Relaxed structures: F-43m CdSe(110) on Cmc21 K2Se3(100)

3 cells of CdSe(110) on 1 of K2Se3(100), with [1-1-2] along [001]; the film is strained by +1.3% and −2.1% in the plane and +0.4% along its normal. The learned potential PET-MAD placed the film on the substrate, for up to three pairs of terminations. DFT then relaxed up to 6 Å on each side of the interface, with the rest of the substrate held and the rest of the film rigid, and the same atoms of each slab alone.

The strained slab of F-43m CdSe(110) alone (33 Cd and 33 Se atoms), relaxed in r2SCAN+rVV10:
66
Lattice="7.5783 0 0 0 10.3607 0 0 0 35.84" pbc="T T F"
Se 2.373 3.006 6.902
Se 7.425 6.461 6.901
Se 4.898 9.913 6.9
Cd 4.63 2.013 7.641
Cd 2.103 5.465 7.64
Cd 7.155 8.92 7.641
Cd 1.243 2.249 9.136
Cd 6.295 5.703 9.135
Cd 3.769 9.156 9.134
Se 6.298 3.071 9.314
Se 3.771 6.524 9.313
Se 1.246 9.977 9.314
Se 2.476 3.06 11.383
Se 7.528 6.513 11.382
Se 5.002 9.967 11.382
Cd 4.995 2.244 11.47
Cd 2.469 5.698 11.47
Cd 7.521 9.151 11.47
Cd 1.243 2.264 13.585
Se 6.304 3.083 13.584
Cd 6.295 5.718 13.585
Se 3.778 6.537 13.584
Cd 3.769 9.171 13.585
Se 1.252 9.99 13.584
Cd 5.032 2.264 15.754
Se 2.515 3.083 15.753
Cd 2.506 5.718 15.754
Se 7.567 6.537 15.753
Cd 7.558 9.171 15.754
Se 5.041 9.99 15.753
Cd 1.243 2.264 17.922
Se 6.304 3.083 17.921
Cd 6.295 5.718 17.922
Se 3.778 6.537 17.921
Cd 3.769 9.171 17.922
Se 1.252 9.99 17.921
Cd 5.032 2.264 20.09
Se 2.515 3.083 20.089
Cd 2.506 5.718 20.09
Se 7.567 6.537 20.089
Cd 7.558 9.171 20.09
Se 5.041 9.99 20.089
Cd 1.243 2.264 22.258
Se 6.304 3.083 22.257
Cd 6.295 5.718 22.258
Se 3.778 6.537 22.257
Cd 3.769 9.171 22.258
Se 1.252 9.99 22.257
Cd 4.986 2.248 24.369
Cd 2.46 5.702 24.369
Cd 7.512 9.156 24.369
Se 2.471 3.064 24.46
Se 7.523 6.518 24.46
Se 4.997 9.971 24.46
Se 6.289 3.072 26.528
Se 3.763 6.526 26.528
Se 1.237 9.98 26.528
Cd 1.232 2.251 26.705
Cd 6.284 5.705 26.705
Cd 3.758 9.159 26.705
Cd 4.615 2.017 28.196
Cd 2.089 5.471 28.196
Cd 7.141 8.924 28.196
Se 2.36 3.013 28.94
Se 7.413 6.467 28.94
Se 4.887 9.92 28.94
